Relaxed structures: R-3 CaPdF6(01-12) on Cmc21 Si2N2O(010)

3 cells of CaPdF6(01-12) on 2 of Si2N2O(010), with [2-1-10] along [001]; the film is strained by +3.7% and −4.1% in the plane and +0.2% along its normal. The learned potential PET-MAD placed the film on the substrate, for up to three pairs of terminations. DFT then relaxed up to 6 Å on each side of the interface, with the rest of the substrate held and the rest of the film rigid, and the same atoms of each slab alone.

The interface (15 Ca, 90 F, 56 N, 28 O, 15 Pd and 56 Si atoms), relaxed in r2SCAN+rVV10:
260
Lattice="4.8488 0 0 0 17.7486 0 0 0 51.84" pbc="T T F"
O 2.941 0.002 6.772
O 2.941 8.876 6.772
N 0.738 1.727 7.315
N 0.739 7.149 7.316
N 0.738 10.601 7.315
N 0.739 16.024 7.316
Si 2.283 1.341 7.446
Si 2.285 7.535 7.442
Si 2.283 10.215 7.446
Si 2.285 16.409 7.442
N 3.2 1.956 8.689
N 3.2 6.92 8.687
N 3.2 10.83 8.689
N 3.2 15.794 8.687
Si 0.031 1.547 8.823
Si 0.031 7.331 8.823
Si 0.031 10.421 8.823
Si 0.031 16.205 8.823
O 0.117 0.002 9.383
O 0.117 8.876 9.383
O 2.716 4.438 9.576
O 2.716 13.313 9.576
Si 2.417 2.892 9.929
Si 2.416 5.984 9.93
Si 2.417 11.767 9.929
Si 2.416 14.858 9.93
N 0.75 2.534 10.057
N 0.75 6.344 10.057
N 0.75 11.408 10.057
N 0.75 15.218 10.057
N 3.174 2.513 11.427
N 3.175 6.363 11.426
N 3.174 11.387 11.427
N 3.175 15.237 11.426
Si 0 2.872 11.571
Si 0 6.002 11.572
Si 0 11.747 11.571
Si 0 14.876 11.572
O 0.246 4.437 11.928
O 0.246 13.312 11.928
O 2.679 0 12.312
O 2.679 8.874 12.312
Si 2.423 1.568 12.653
Si 2.423 7.306 12.653
Si 2.423 10.442 12.653
Si 2.423 16.181 12.653
N 0.749 1.93 12.8
N 0.749 6.944 12.8
N 0.749 10.805 12.8
N 0.749 15.818 12.8
N 3.174 1.93 14.165
N 3.174 6.944 14.165
N 3.174 10.805 14.165
N 3.174 15.818 14.165
Si 4.848 1.568 14.313
Si 4.848 7.306 14.313
Si 4.848 10.442 14.313
Si 4.848 16.181 14.313
O 0.255 0 14.653
O 0.255 8.874 14.653
O 2.679 4.437 15.057
O 2.679 13.311 15.057
Si 2.423 2.869 15.397
Si 2.423 6.005 15.397
Si 2.423 11.743 15.397
Si 2.423 14.879 15.397
N 0.749 2.507 15.545
N 0.749 6.367 15.545
N 0.749 11.381 15.545
N 0.749 15.242 15.545
N 3.174 2.507 16.91
N 3.174 6.367 16.91
N 3.174 11.381 16.91
N 3.174 15.242 16.91
Si 4.848 2.869 17.057
Si 4.848 6.005 17.057
Si 4.848 11.743 17.057
Si 4.848 14.879 17.057
O 0.255 4.437 17.398
O 0.255 13.311 17.398
O 2.679 0 17.802
O 2.679 8.874 17.802
Si 2.423 1.568 18.142
Si 2.423 7.306 18.142
Si 2.423 10.442 18.142
Si 2.423 16.181 18.142
N 0.749 1.93 18.289
N 0.749 6.944 18.289
N 0.749 10.805 18.289
N 0.749 15.818 18.289
N 3.174 1.93 19.654
N 3.174 6.944 19.654
N 3.174 10.805 19.654
N 3.174 15.818 19.654
Si 4.848 1.568 19.802
Si 4.848 7.306 19.802
Si 4.848 10.442 19.802
Si 4.848 16.181 19.802
O 0.234 0 20.145
O 0.259 8.875 20.13
O 2.686 4.478 20.512
O 2.68 13.287 20.509
Si 2.433 2.926 20.84
Si 2.416 6.04 20.912
Si 2.415 11.722 20.896
Si 2.432 14.836 20.855
N 0.763 2.541 21.009
N 0.738 6.384 21.05
N 0.739 11.377 21.04
N 0.762 15.228 21.038
N 3.193 2.546 22.367
N 3.147 6.36 22.434
N 3.153 11.387 22.407
N 3.191 15.196 22.394
O 2.139 17.729 22.405
Si 0.014 2.938 22.512
Si 0.014 14.816 22.542
Si 4.829 6.061 22.576
Si 4.833 11.688 22.568
O 0.266 4.479 22.893
O 0.27 13.27 22.903
O 2.588 8.865 23.149
Si 2.341 1.363 23.249
Si 2.345 16.375 23.288
N 0.798 1.957 23.709
Si 2.413 7.336 23.696
Si 2.419 10.406 23.652
N 0.715 7.005 23.808
N 0.725 10.733 23.784
N 0.797 15.778 23.778
N 3.264 0.759 24.59
N 3.261 17.011 24.632
Si 4.798 1.393 25.062
N 3.154 10.721 25.116
Si 4.822 16.448 25.099
N 3.132 7.036 25.181
Si 4.747 7.327 25.28
Si 4.766 10.419 25.27
O 0.634 0.057 25.73
O 0.227 8.873 25.919
F 4.697 2.667 25.992
F 4.77 15.29 26.211
F 0.539 6.349 26.399
F 0.579 11.377 26.372
F 3.185 13.188 27.303
F 2.172 3.659 27.377
F 3.208 1.035 27.467
F 2.65 9.575 27.564
F 2.505 15.869 27.695
Pd 4.26 8.632 28.005
Pd 3.726 2.801 28.186
Pd 3.985 14.707 28.169
Ca 1.574 5.558 28.346
Ca 1.889 11.586 28.285
F 0.658 13.586 28.547
F 4.359 4.655 28.561
F 0.979 7.656 28.585
Ca 1.657 0.092 28.747
F 0.018 10.521 28.792
F 0.483 1.968 28.861
F 4.828 16.302 28.864
F 3.479 7.998 29.706
F 3.249 14.06 29.858
F 2.908 1.788 30.004
F 2.464 5.137 30.335
F 2.526 11.104 30.37
F 2.63 16.826 30.411
F 0.232 17.702 31.245
F 0.131 5.835 31.34
F 0.919 3.197 31.398
F 0.999 9.073 31.402
F 0.134 11.756 31.379
F 0.984 14.979 31.426
Ca 4.019 1.887 31.947
Ca 4.027 7.838 31.93
Pd 1.627 4.854 32.028
Pd 1.638 10.769 32.022
Ca 4.045 13.719 31.994
Pd 1.657 16.668 32.028
F 2.291 0.624 32.623
F 2.291 6.54 32.623
F 2.291 12.456 32.623
F 3.149 3.884 32.669
F 3.149 9.8 32.669
F 3.149 15.716 32.669
F 0.8 4.533 33.706
F 0.8 10.449 33.706
F 0.8 16.365 33.706
F 0.039 1.568 34.088
F 0.039 7.484 34.088
F 0.039 13.4 34.088
F 2.538 2.224 35.124
F 2.538 8.14 35.124
F 2.538 14.056 35.124
F 3.399 5.483 35.172
F 3.399 11.4 35.172
F 3.399 17.316 35.172
Pd 4.056 1.259 35.784
Ca 1.632 4.218 35.785
Pd 4.056 7.175 35.784
Ca 1.632 10.134 35.785
Pd 4.056 13.092 35.784
Ca 1.632 16.05 35.785
F 0.725 0.294 36.441
F 4.716 2.95 36.395
F 0.725 6.21 36.441
F 4.716 8.866 36.395
F 0.725 12.126 36.441
F 4.716 14.782 36.395
F 3.224 0.942 37.478
F 3.224 6.859 37.478
F 3.224 12.775 37.478
F 2.463 3.893 37.86
F 2.463 9.81 37.86
F 2.463 15.726 37.86
F 0.975 1.893 38.944
F 0.114 4.55 38.896
F 0.975 7.809 38.944
F 0.114 10.466 38.896
F 0.975 13.725 38.944
F 0.114 16.382 38.896
Ca 4.057 0.628 39.557
Pd 1.631 3.585 39.556
Ca 4.057 6.544 39.557
Pd 1.631 9.501 39.556
Ca 4.057 12.46 39.557
Pd 1.631 15.418 39.556
F 3.141 2.615 40.228
F 2.289 5.275 40.173
F 3.141 8.531 40.228
F 2.289 11.191 40.173
F 3.141 14.447 40.228
F 2.289 17.107 40.173
F 0.77 3.278 41.236
F 0.77 9.194 41.236
F 0.77 15.111 41.236
F 4.832 0.365 41.659
F 4.832 6.281 41.659
F 4.832 12.197 41.659
F 2.498 0.993 42.79
F 3.362 4.228 42.759
F 2.498 6.909 42.79
F 3.362 10.144 42.759
F 2.498 12.825 42.79
F 3.362 16.061 42.759
Ca 1.551 2.978 43.265
Ca 1.551 8.894 43.265
Ca 1.551 14.81 43.265
Pd 4.024 0 43.393
Pd 4.024 5.917 43.393
Pd 4.024 11.833 43.393
F 4.694 1.698 44.03
F 0.709 4.93 43.98
F 4.694 7.614 44.03
F 0.709 10.846 43.98
F 4.694 13.531 44.03
F 0.709 16.763 43.98
F 3.211 5.564 45.044
F 3.211 11.48 45.044
F 3.211 17.396 45.044

The strained slab of R-3 CaPdF6(01-12) alone (15 Ca, 90 F and 15 Pd atoms), relaxed in r2SCAN+rVV10:
120
Lattice="4.8488 0 0 0 17.7486 0 0 0 32" pbc="T T F"
F 0.166 2.799 6.712
F 0.01 14.463 6.767
F 0.142 9.288 6.978
F 3.474 6.95 7.547
F 3.489 0.88 7.837
F 2.708 3.584 7.788
F 2.542 15.313 7.804
F 2.607 9.533 8.015
F 3.362 12.6 8.001
Pd 4.221 2.577 8.39
Ca 1.964 5.552 8.546
Pd 4.144 8.507 8.471
Ca 1.49 11.374 8.532
Pd 4.061 14.345 8.455
Ca 1.788 17.308 8.535
F 0.09 4.29 8.917
F 0.831 7.45 8.909
F 4.767 16.079 8.903
F 0.877 1.558 9.007
F 0.73 13.394 9.138
F 4.775 10.035 9.427
F 3.405 2.305 10.141
F 3.314 7.774 10.071
F 3.258 14.184 10.217
F 2.547 5.147 10.609
F 2.452 11.111 10.561
F 2.513 17.043 10.592
F 0.159 5.849 11.608
F 0.129 11.752 11.631
F 0.148 17.68 11.61
F 1.011 3.186 11.668
F 1.027 9.076 11.701
F 0.988 15.039 11.655
Ca 4.069 1.929 12.235
Ca 4.062 7.836 12.236
Ca 4.074 13.761 12.248
Pd 1.663 4.875 12.277
Pd 1.655 10.795 12.272
Pd 1.659 16.716 12.273
F 2.317 0.656 12.875
F 3.175 3.916 12.921
F 2.317 6.572 12.875
F 3.175 9.832 12.921
F 2.317 12.488 12.875
F 3.175 15.748 12.921
F 0.826 4.564 13.958
F 0.826 10.48 13.958
F 0.826 16.397 13.958
F 0.065 1.599 14.34
F 0.065 7.515 14.34
F 0.065 13.432 14.34
F 2.564 2.255 15.376
F 3.425 5.515 15.424
F 2.564 8.172 15.376
F 3.425 11.431 15.424
F 2.564 14.088 15.376
F 3.425 17.347 15.424
Pd 4.082 1.291 16.036
Ca 1.658 4.25 16.037
Pd 4.082 7.207 16.036
Ca 1.658 10.166 16.037
Pd 4.082 13.123 16.036
Ca 1.658 16.082 16.037
F 4.741 2.981 16.647
F 4.741 8.898 16.647
F 4.741 14.814 16.647
F 0.75 0.325 16.693
F 0.75 6.241 16.693
F 0.75 12.158 16.693
F 3.25 0.974 17.73
F 3.25 6.89 17.73
F 3.25 12.806 17.73
F 2.489 3.925 18.112
F 2.489 9.841 18.112
F 2.489 15.757 18.112
F 0.139 4.581 19.148
F 0.139 10.497 19.148
F 0.139 16.414 19.148
F 1.001 1.925 19.196
F 1.001 7.841 19.196
F 1.001 13.757 19.196
Ca 4.082 0.659 19.809
Pd 1.657 3.617 19.808
Ca 4.082 6.575 19.809
Pd 1.657 9.533 19.808
Ca 4.082 12.492 19.809
Pd 1.657 15.449 19.808
F 2.314 5.306 20.425
F 2.314 11.222 20.425
F 2.314 17.139 20.425
F 3.167 2.646 20.48
F 3.167 8.562 20.48
F 3.167 14.479 20.48
F 0.795 3.31 21.488
F 0.795 9.226 21.488
F 0.795 15.142 21.488
F 0.009 0.397 21.911
F 0.009 6.313 21.911
F 0.009 12.229 21.911
F 2.524 1.024 23.042
F 3.388 4.26 23.011
F 2.524 6.94 23.042
F 3.388 10.176 23.011
F 2.524 12.857 23.042
F 3.388 16.092 23.011
Ca 1.577 3.009 23.517
Ca 1.577 8.925 23.517
Ca 1.577 14.842 23.517
Pd 4.05 0.032 23.645
Pd 4.05 5.948 23.645
Pd 4.05 11.864 23.645
F 0.735 4.962 24.232
F 0.735 10.878 24.232
F 0.735 16.794 24.232
F 4.72 1.73 24.282
F 4.72 7.646 24.282
F 4.72 13.562 24.282
F 3.236 5.595 25.296
F 3.236 11.511 25.296
F 3.236 17.428 25.296

The interface (15 Ca, 90 F, 56 N, 28 O, 15 Pd and 56 Si atoms), relaxed in r2SCAN+rVV10:
260
Lattice="4.8488 0 0 0 17.7486 0 0 0 51.2" pbc="T T F"
N 3.146 2.575 6.837
O 0.42 4.437 6.822
N 3.148 6.303 6.832
N 3.146 11.449 6.837
O 0.42 13.311 6.822
N 3.148 15.178 6.832
Si 4.65 2.983 7.193
Si 4.651 5.891 7.192
Si 4.65 11.858 7.193
Si 4.651 14.765 7.192
O 2.526 0.001 7.73
O 2.526 8.875 7.73
Si 2.441 1.605 8
Si 2.442 7.27 7.999
Si 2.441 10.48 8
Si 2.442 16.144 7.999
N 0.771 2.058 8.217
N 0.772 6.817 8.215
N 0.771 10.932 8.217
N 0.772 15.691 8.215
N 3.169 1.896 9.584
N 3.17 6.978 9.584
N 3.169 10.77 9.584
N 3.17 15.852 9.584
Si 4.847 1.571 9.712
Si 4.848 7.303 9.71
Si 4.847 10.445 9.712
Si 4.848 16.177 9.71
O 0.305 0 9.954
O 0.305 8.874 9.954
O 2.665 4.436 10.454
O 2.665 13.311 10.454
Si 2.427 2.857 10.798
Si 2.427 6.016 10.798
Si 2.427 11.732 10.798
Si 2.427 14.89 10.798
N 0.75 2.496 10.954
N 0.751 6.38 10.954
N 0.75 11.37 10.954
N 0.751 15.254 10.954
N 3.174 2.507 12.315
N 3.174 6.367 12.315
N 3.174 11.381 12.315
N 3.174 15.242 12.315
Si 4.848 2.869 12.463
Si 4.848 6.005 12.463
Si 4.848 11.743 12.463
Si 4.848 14.879 12.463
O 0.255 4.437 12.803
O 0.255 13.311 12.803
O 2.679 0 13.207
O 2.679 8.874 13.207
Si 2.423 1.568 13.547
Si 2.423 7.306 13.547
Si 2.423 10.442 13.547
Si 2.423 16.181 13.547
N 0.749 1.93 13.695
N 0.749 6.944 13.695
N 0.749 10.805 13.695
N 0.749 15.818 13.695
N 3.174 1.93 15.06
N 3.174 6.944 15.06
N 3.174 10.805 15.06
N 3.174 15.818 15.06
Si 4.848 1.568 15.207
Si 4.848 7.306 15.207
Si 4.848 10.442 15.207
Si 4.848 16.181 15.207
O 0.255 0 15.548
O 0.255 8.874 15.548
O 2.679 4.437 15.952
O 2.679 13.311 15.952
Si 2.423 2.869 16.292
Si 2.423 6.005 16.292
Si 2.423 11.743 16.292
Si 2.423 14.879 16.292
N 0.749 2.507 16.44
N 0.749 6.367 16.44
N 0.749 11.381 16.44
N 0.749 15.242 16.44
N 3.174 2.507 17.805
N 3.174 6.367 17.805
N 3.174 11.381 17.805
N 3.174 15.242 17.805
Si 4.848 2.869 17.952
Si 4.848 6.005 17.952
Si 4.848 11.743 17.952
Si 4.848 14.879 17.952
O 0.255 4.437 18.293
O 0.255 13.311 18.293
O 2.679 0 18.696
O 2.679 8.874 18.696
Si 2.423 1.568 19.037
Si 2.423 7.306 19.037
Si 2.423 10.442 19.037
Si 2.423 16.181 19.037
N 0.749 1.93 19.184
N 0.749 6.944 19.184
N 0.749 10.805 19.184
N 0.749 15.818 19.184
N 3.173 6.938 20.54
N 3.177 10.815 20.535
N 3.171 1.958 20.556
N 3.186 15.79 20.553
Si 0.003 1.583 20.717
Si 4.844 7.309 20.686
Si 4.847 10.44 20.684
Si 0.016 16.168 20.721
O 0.246 0.002 21.047
O 0.243 8.875 21.03
O 2.705 4.468 21.57
O 2.721 13.283 21.584
Si 2.424 2.883 21.813
Si 2.418 6.052 21.809
Si 2.424 11.698 21.803
Si 2.451 14.871 21.816
N 0.739 2.547 21.948
N 0.74 6.375 21.904
N 0.747 11.379 21.895
N 0.769 15.212 21.954
N 3.191 2.458 23.316
N 3.179 6.582 23.278
N 3.195 11.15 23.26
N 3.239 15.303 23.312
Si 4.843 2.957 23.494
Si 0.001 6.161 23.467
Si 0.013 11.587 23.458
Si 0.04 14.794 23.503
O 0.092 4.56 23.76
O 0.089 13.186 23.759
O 2.339 17.744 24.203
Si 2.308 1.584 24.518
Si 2.362 10.386 24.545
Si 2.358 16.159 24.526
N 0.722 7.152 24.604
Si 2.35 7.364 24.553
N 0.739 10.618 24.605
N 0.777 2.202 24.778
N 0.864 15.471 24.811
O 2.887 8.875 24.939
F 3.071 11.29 25.819
F 3.305 16.004 25.825
F 3.157 1.776 25.867
F 3.053 6.557 25.89
F 1.527 4.131 26.564
F 0.768 12.574 26.925
F 0.92 0.463 27.227
F 0.667 6.653 27.328
F 1.488 9.784 27.347
Ca 0.048 2.483 27.352
Ca 4.441 8.582 27.406
Ca 4.743 14.82 27.42
Pd 2.251 5.621 27.533
Pd 2.227 11.55 27.62
F 3.817 4.55 27.736
F 3.082 13.227 27.84
F 1.873 15.639 27.845
Pd 2.509 17.466 28.079
F 3.717 10.558 28.308
F 3.131 1.533 28.376
F 2.974 7.19 28.406
F 4.122 16.574 28.717
F 1.544 4.892 29.12
F 1.439 11.643 29.315
F 0.624 2.373 29.613
F 0.525 8.36 29.569
F 0.552 14.233 29.59
F 3.106 3.077 30.698
F 3.992 6.292 30.723
F 3.073 8.964 30.686
F 3.957 12.233 30.696
F 3.057 14.86 30.702
F 3.974 0.386 30.766
Pd 4.625 2.098 31.302
Ca 2.194 5.05 31.323
Pd 4.617 8.013 31.293
Ca 2.207 10.974 31.342
Pd 4.615 13.925 31.293
Ca 2.199 16.869 31.306
F 0.436 3.787 31.906
F 0.436 9.704 31.906
F 0.436 15.62 31.906
F 1.294 1.131 31.953
F 1.294 7.047 31.953
F 1.294 12.963 31.953
F 3.794 1.78 32.99
F 3.794 7.696 32.99
F 3.794 13.612 32.99
F 3.033 4.731 33.372
F 3.033 10.647 33.372
F 3.033 16.563 33.372
F 0.683 5.387 34.408
F 0.683 11.303 34.408
F 0.683 17.22 34.408
F 1.545 2.731 34.456
F 1.545 8.647 34.456
F 1.545 14.563 34.456
Ca 4.626 1.465 35.069
Pd 2.201 4.423 35.067
Ca 4.626 7.381 35.069
Pd 2.201 10.339 35.067
Ca 4.626 13.297 35.069
Pd 2.201 16.255 35.067
F 2.861 0.197 35.678
F 3.719 3.457 35.725
F 2.861 6.113 35.678
F 3.719 9.373 35.725
F 2.861 12.029 35.678
F 3.719 15.289 35.725
F 1.37 4.106 36.762
F 1.37 10.022 36.762
F 1.37 15.938 36.762
F 0.608 1.141 37.144
F 0.608 7.057 37.144
F 0.608 12.973 37.144
F 3.108 1.797 38.18
F 3.969 5.056 38.228
F 3.108 7.713 38.18
F 3.969 10.973 38.228
F 3.108 13.629 38.18
F 3.969 16.889 38.228
Pd 4.626 0.832 38.839
Ca 2.202 3.791 38.841
Pd 4.626 6.748 38.839
Ca 2.202 9.707 38.841
Pd 4.626 12.665 38.839
Ca 2.202 15.623 38.841
F 0.434 2.522 39.456
F 1.286 5.778 39.512
F 0.434 8.438 39.456
F 1.286 11.694 39.512
F 0.434 14.354 39.456
F 1.286 17.61 39.512
F 3.764 0.525 40.52
F 3.764 6.442 40.52
F 3.764 12.358 40.52
F 2.977 3.528 40.942
F 2.977 9.445 40.942
F 2.977 15.361 40.942
F 1.507 1.475 42.043
F 1.507 7.391 42.043
F 1.507 13.308 42.043
F 0.643 4.156 42.074
F 0.643 10.072 42.074
F 0.643 15.988 42.074
Ca 4.545 0.225 42.548
Ca 4.545 6.141 42.548
Ca 4.545 12.057 42.548
Pd 2.17 3.164 42.676
Pd 2.17 9.08 42.676
Pd 2.17 14.996 42.676
F 3.703 2.177 43.264
F 2.839 4.862 43.313
F 3.703 8.094 43.264
F 2.839 10.778 43.313
F 3.703 14.01 43.264
F 2.839 16.694 43.313
F 1.356 2.811 44.328
F 1.356 8.727 44.328
F 1.356 14.643 44.328
